Relaxed crystal structures

ScTa3 (P63/mmc), relaxed in r2SCAN:
{"group": "P6_3/mmc", "cell": {"a": 6.056, "c": 4.957}, "sites": [["Sc", "2c", "1/3", "2/3", 0.25], ["Ta", "6h", 0.8457, 0.6914, 0.25]]}

ScTa3 (P4/nmm), relaxed in r2SCAN:
{"group": "P4/nmm", "origin": 2, "cell": {"a": 3.338, "c": 14.169}, "sites": [["Sc", "2c", 0.25, 0.25, 0.0871], ["Ta", "2c", 0.75, 0.75, 0.2191], ["Ta", "2c", 0.25, 0.25, 0.3262], ["Ta", "2c", 0.75, 0.75, 0.4404]]}

ScTa3 (P4/nmm), relaxed in r2SCAN:
{"group": "P4/nmm", "origin": 2, "cell": {"a": 3.315, "c": 144.071}, "sites": [["Sc", "2c", 0.25, 0.25, 0.0078], ["Sc", "2c", 0.75, 0.75, 0.0238], ["Sc", "2c", 0.25, 0.25, 0.0395], ["Sc", "2c", 0.75, 0.75, 0.055], ["Sc", "2c", 0.25, 0.25, 0.0714], ["Sc", "2c", 0.75, 0.75, 0.0869], ["Sc", "2c", 0.25, 0.25, 0.1026], ["Sc", "2c", 0.75, 0.75, 0.1183], ["Sc", "2c", 0.25, 0.25, 0.1335], ["Sc", "2c", 0.75, 0.75, 0.1505], ["Ta", "2c", 0.25, 0.25, 0.1637], ["Ta", "2c", 0.75, 0.75, 0.1743], ["Ta", "2c", 0.25, 0.25, 0.1857], ["Ta", "2c", 0.75, 0.75, 0.1973], ["Ta", "2c", 0.25, 0.25, 0.2087], ["Ta", "2c", 0.75, 0.75, 0.2201], ["Ta", "2c", 0.25, 0.25, 0.2316], ["Ta", "2c", 0.75, 0.75, 0.243], ["Ta", "2c", 0.25, 0.25, 0.2544], ["Ta", "2c", 0.75, 0.75, 0.2658], ["Ta", "2c", 0.25, 0.25, 0.2772], ["Ta", "2c", 0.75, 0.75, 0.2887], ["Ta", "2c", 0.25, 0.25, 0.3001], ["Ta", "2c", 0.75, 0.75, 0.3115], ["Ta", "2c", 0.25, 0.25, 0.3229], ["Ta", "2c", 0.75, 0.75, 0.3344], ["Ta", "2c", 0.25, 0.25, 0.3458], ["Ta", "2c", 0.75, 0.75, 0.3572], ["Ta", "2c", 0.25, 0.25, 0.3686], ["Ta", "2c", 0.75, 0.75, 0.3801], ["Ta", "2c", 0.25, 0.25, 0.3915], ["Ta", "2c", 0.75, 0.75, 0.4029], ["Ta", "2c", 0.25, 0.25, 0.4143], ["Ta", "2c", 0.75, 0.75, 0.4257], ["Ta", "2c", 0.25, 0.25, 0.4372], ["Ta", "2c", 0.75, 0.75, 0.4486], ["Ta", "2c", 0.25, 0.25, 0.46], ["Ta", "2c", 0.75, 0.75, 0.4714], ["Ta", "2c", 0.25, 0.25, 0.4829], ["Ta", "2c", 0.75, 0.75, 0.4943]]}

ScTa3 (C2/m), relaxed in r2SCAN:
{"group": "C2/m", "cell": {"a": 129.02, "b": 3.282, "c": 7.467, "beta": 91.92}, "sites": [["Sc", "4i", 0.0025, 0, 0.7947], ["Sc", "4i", 0.5128, 0, 0.48], ["Sc", "4i", 0.5179, 0, 0.0701], ["Sc", "4i", 0.028, 0, 0.7546], ["Sc", "4i", 0.0334, 0, 0.3447], ["Sc", "4i", 0.5433, 0, 0.026], ["Sc", "4i", 0.5489, 0, 0.6262], ["Sc", "4i", 0.0584, 0, 0.3084], ["Sc", "4i", 0.0659, 0, 0.9005], ["Sc", "4i", 0.5744, 0, 0.5621], ["Ta", "4i", 0.0819, 0, 0.2338], ["Ta", "4i", 0.5868, 0, 0.9427], ["Ta", "4i", 0.0933, 0, 0.6558], ["Ta", "4i", 0.5982, 0, 0.3542], ["Ta", "4i", 0.1039, 0, 0.0601], ["Ta", "4i", 0.6099, 0, 0.7625], ["Ta", "4i", 0.1154, 0, 0.461], ["Ta", "4i", 0.6213, 0, 0.1648], ["Ta", "4i", 0.1269, 0, 0.8694], ["Ta", "4i", 0.6327, 0, 0.5732], ["Ta", "4i", 0.1384, 0, 0.2776], ["Ta", "4i", 0.6441, 0, -0.0197], ["Ta", "4i", 0.1499, 0, 0.683], ["Ta", "4i", 0.6556, 0, 0.3869], ["Ta", "4i", 0.1613, 0, 0.0912], ["Ta", "4i", 0.667, 0, 0.7954], ["Ta", "4i", 0.1727, 0, 0.4993], ["Ta", "4i", 0.6785, 0, 0.2029], ["Ta", "4i", 0.1842, 0, 0.9064], ["Ta", "4i", 0.6899, 0, 0.6103], ["Ta", "4i", 0.1956, 0, 0.3142], ["Ta", "4i", 0.7014, 0, 0.0182], ["Ta", "4i", 0.2071, 0, 0.7219], ["Ta", "4i", 0.7128, 0, 0.4255], ["Ta", "4i", 0.2185, 0, 0.1291], ["Ta", "4i", 0.7242, 0, 0.8328], ["Ta", "4i", 0.23, 0, 0.5367], ["Ta", "4i", 0.7357, 0, 0.2406], ["Ta", "4i", 0.2414, 0, 0.9444], ["Ta", "4i", 0.7471, 0, 0.6482]]}

ScTa3 (Pm), relaxed in r2SCAN:
{"group": "Pm", "cell": {"a": 10.311, "b": 10.973, "c": 10.261, "beta": 85.06}, "sites": [["Sc", "1a", 0.399, 0, 0.399], ["Sc", "1a", 0.5862, 0, 0.5869], ["Sc", "1a", 0.4357, 0, 0.1272], ["Sc", "1a", 0.5331, 0, 0.8601], ["Sc", "1a", 0.1247, 0, 0.4473], ["Sc", "1a", 0.857, 0, 0.5434], ["Sc", "1b", 0.4158, 0.5, 0.3861], ["Sc", "1b", 0.6085, 0.5, 0.5735], ["Sc", "1b", 0.458, 0.5, 0.1113], ["Sc", "1b", 0.5508, 0.5, 0.8446], ["Sc", "1b", 0.1434, 0.5, 0.4181], ["Sc", "2c", 0.8914, 0.2531, 0.0885], ["Sc", "2c", 0.1037, 0.2475, 0.8763], ["Ta", "1b", 0.8783, 0.5, 0.507], ["Ta", "1a", -0.0146, 0, -0.0055], ["Ta", "1a", 0.7199, 0, 0.0641], ["Ta", "1a", 0.2477, 0, 0.9272], ["Ta", "1a", 0.0549, 0, 0.7316], ["Ta", "1a", 0.9202, 0, 0.2596], ["Ta", "1b", 0.005, 0.5, -0.034], ["Ta", "1b", 0.7432, 0.5, 0.0408], ["Ta", "1b", 0.2704, 0.5, 0.9018], ["Ta", "1b", 0.0759, 0.5, 0.6986], ["Ta", "1b", 0.944, 0.5, 0.23], ["Ta", "2c", 0.5002, 0.2494, 0.4853], ["Ta", "2c", 0.9691, 0.2525, 0.3509], ["Ta", "2c", 0.0279, 0.2531, 0.6138], ["Ta", "2c", 0.6306, 0.2483, 0.0135], ["Ta", "2c", 0.3658, 0.252, 0.9553], ["Ta", "2c", 0.2372, 0.2467, 0.4226], ["Ta", "2c", 0.7637, 0.2587, 0.5457], ["Ta", "2c", 0.5606, 0.2461, 0.7474], ["Ta", "2c", 0.4399, 0.2532, 0.2227], ["Ta", "2c", 0.1671, 0.1273, 0.1729], ["Ta", "2c", 0.8101, 0.128, 0.8147], ["Ta", "2c", 0.6784, 0.1278, 0.3056], ["Ta", "2c", 0.3071, 0.1256, 0.6772], ["Ta", "2c", 0.1875, 0.3719, 0.149], ["Ta", "2c", 0.8269, 0.3743, 0.7896], ["Ta", "2c", 0.6972, 0.3755, 0.2977], ["Ta", "2c", 0.3194, 0.3722, 0.6613]]}

ScTa3 (P4/mmm), relaxed in r2SCAN:
{"group": "P4/mmm", "cell": {"a": 3.317, "c": 64.795}, "sites": [["Sc", "1a", 0, 0, 0], ["Sc", "2g", 0, 0, 0.0706], ["Sc", "2g", 0, 0, 0.1423], ["Sc", "2h", 0.5, 0.5, 0.0358], ["Sc", "2h", 0.5, 0.5, 0.1045], ["Ta", "1b", 0, 0, 0.5], ["Ta", "2g", 0, 0, 0.1951], ["Ta", "2g", 0, 0, 0.2463], ["Ta", "2g", 0, 0, 0.2969], ["Ta", "2g", 0, 0, 0.3477], ["Ta", "2g", 0, 0, 0.3985], ["Ta", "2g", 0, 0, 0.4492], ["Ta", "2h", 0.5, 0.5, 0.1715], ["Ta", "2h", 0.5, 0.5, 0.2204], ["Ta", "2h", 0.5, 0.5, 0.2715], ["Ta", "2h", 0.5, 0.5, 0.3224], ["Ta", "2h", 0.5, 0.5, 0.3731], ["Ta", "2h", 0.5, 0.5, 0.4239], ["Ta", "2h", 0.5, 0.5, 0.4746]]}
